Relaxed crystal structures

Li3PdH4 (Pm-3m), relaxed in r2SCAN:
{"group": "Pm-3m", "cell": {"a": 3.935}, "sites": [["Pd", "1a", 0, 0, 0], ["Li", "3c", 0, 0.5, 0.5], ["H", "3d", 0.5, 0, 0], ["H", "1b", 0.5, 0.5, 0.5]]}

Li2PdH3 (Immm), relaxed in r2SCAN:
{"group": "Immm", "cell": {"a": 3.537, "b": 3.06, "c": 10.109}, "sites": [["Pd", "2a", 0, 0, 0], ["H", "2b", 0, 0.5, 0.5], ["H", "4i", 0, 0, 0.1658], ["Li", "4i", 0, 0, 0.3573]]}

KSrPdH4 (I4mm), relaxed in r2SCAN:
{"group": "I4mm", "cell": {"a": 3.889, "c": 13.684}, "sites": [["Pd", "2a", 0, 0, 0], ["H", "4b", 0, 0.5, 0.9995], ["H", "2a", 0, 0, 0.1357], ["H", "2a", 0, 0, 0.8674], ["Sr", "2a", 0, 0, 0.3801], ["K", "2a", 0, 0, 0.6435]]}

KPdH2 (P4/mmm), relaxed in r2SCAN:
{"group": "P4/mmm", "cell": {"a": 3.582, "c": 4.401}, "sites": [["Pd", "1a", 0, 0, 0], ["H", "2f", 0, 0.5, 0], ["K", "1d", 0.5, 0.5, 0.5]]}

CsPd2H4 (P4/mmm), relaxed in r2SCAN:
{"group": "P4/mmm", "cell": {"a": 4.774, "c": 5.55}, "sites": [["Cs", "1b", 0, 0, 0.5], ["Pd", "2f", 0, 0.5, 0], ["H", "4j", 0.2523, 0.2523, 0]]}

KSrPd2H4 (P4/mmm), relaxed in r2SCAN:
{"group": "P4/mmm", "cell": {"a": 3.734, "c": 8.058}, "sites": [["Sr", "1c", 0.5, 0.5, 0], ["K", "1d", 0.5, 0.5, 0.5], ["Pd", "2g", 0, 0, 0.2258], ["H", "4i", 0, 0.5, 0.2284]]}

SrPdH3 (Pm-3m), relaxed in HSE06:
{"group": "Pm-3m", "cell": {"a": 3.824}, "sites": [["Sr", "1a", 0, 0, 0], ["Pd", "1b", 0.5, 0.5, 0.5], ["H", "3c", 0, 0.5, 0.5]]}
